Relaxed surfaces of Ti4Se8GaCl3 (P3m1)

Miller indices refer to the conventional cell with roughly a = 7.1 Å, c = 9.2 Å. A slab's termination, or an adsorbate's site, needn't be the most stable one. Unless it was free, the lattice is the bulk crystal's, which may come from another functional.

A (0001) slab (6 Cl, 2 Ga, 16 Se and 8 Ti atoms), relaxed in r2SCAN+rVV10 with the first 12 atoms held:
32
Lattice="7.1154 0 0 -3.5577 6.1621 0 0 0 30.0036" pbc="T T F"
Ga 0 0 12.964
Cl 0 2.086 13.451
Cl -1.751 5.119 13.451
Cl 1.751 5.119 13.451
Se 1.763 1.018 16.584
Se 5.353 1.018 16.584
Se 0 4.108 16.553
Se 3.558 4.127 16.584
Ti 0 2.103 18.079
Ti 3.558 2.054 18.058
Ti -1.736 5.111 18.079
Ti 1.736 5.111 18.079
Se 0 4.108 7.341
Se 1.764 1.018 7.372
Se 5.352 1.018 7.372
Se 3.558 4.125 7.372
Ti 0 2.101 8.88
Ti 3.558 2.054 8.859
Ti -1.738 5.112 8.88
Ti 1.738 5.112 8.88
Se 0 0 10.397
Se 3.558 0.003 10.394
Se 1.781 3.08 10.394
Se 5.334 3.08 10.394
Se 0 0 19.597
Se 3.558 0.003 19.601
Se 1.781 3.08 19.601
Se 5.334 3.08 19.601
Ga 0 0 22.32
Cl 0 2.098 22.644
Cl -1.741 5.113 22.644
Cl 1.741 5.113 22.644

A (0001) slab (6 Cl, 2 Ga, 16 Se and 8 Ti atoms), relaxed in r2SCAN+rVV10 with the first 12 atoms held:
32
Lattice="7.1154 0 0 -3.5577 6.1621 0 0 0 30.5451" pbc="T T F"
Ti 3.558 2.054 12.445
Ti 0 2.103 12.465
Ti -1.736 5.111 12.465
Ti 1.736 5.111 12.465
Se 0 0 13.992
Se 3.558 0.003 13.986
Se 1.782 3.079 13.986
Se 5.334 3.079 13.986
Ga 0 0 16.553
Cl 0 2.086 17.04
Cl -1.751 5.119 17.04
Cl 1.751 5.119 17.04
Cl 0 2.1 7.699
Cl -1.739 5.112 7.699
Cl 1.739 5.112 7.699
Ga 0 0 7.793
Se 0 4.108 10.931
Se 1.763 1.018 10.959
Se 5.352 1.018 10.959
Se 3.558 4.126 10.959
Se 1.78 1.028 20.186
Se 5.335 1.028 20.186
Se 0 4.108 20.185
Se 3.558 4.107 20.186
Ti 0 2.056 21.696
Ti 3.558 2.054 21.694
Ti -1.777 5.134 21.696
Ti 1.777 5.134 21.696
Se 0 0 23.219
Se 3.558 0 23.222
Se -1.779 3.081 23.222
Se 1.779 3.081 23.222
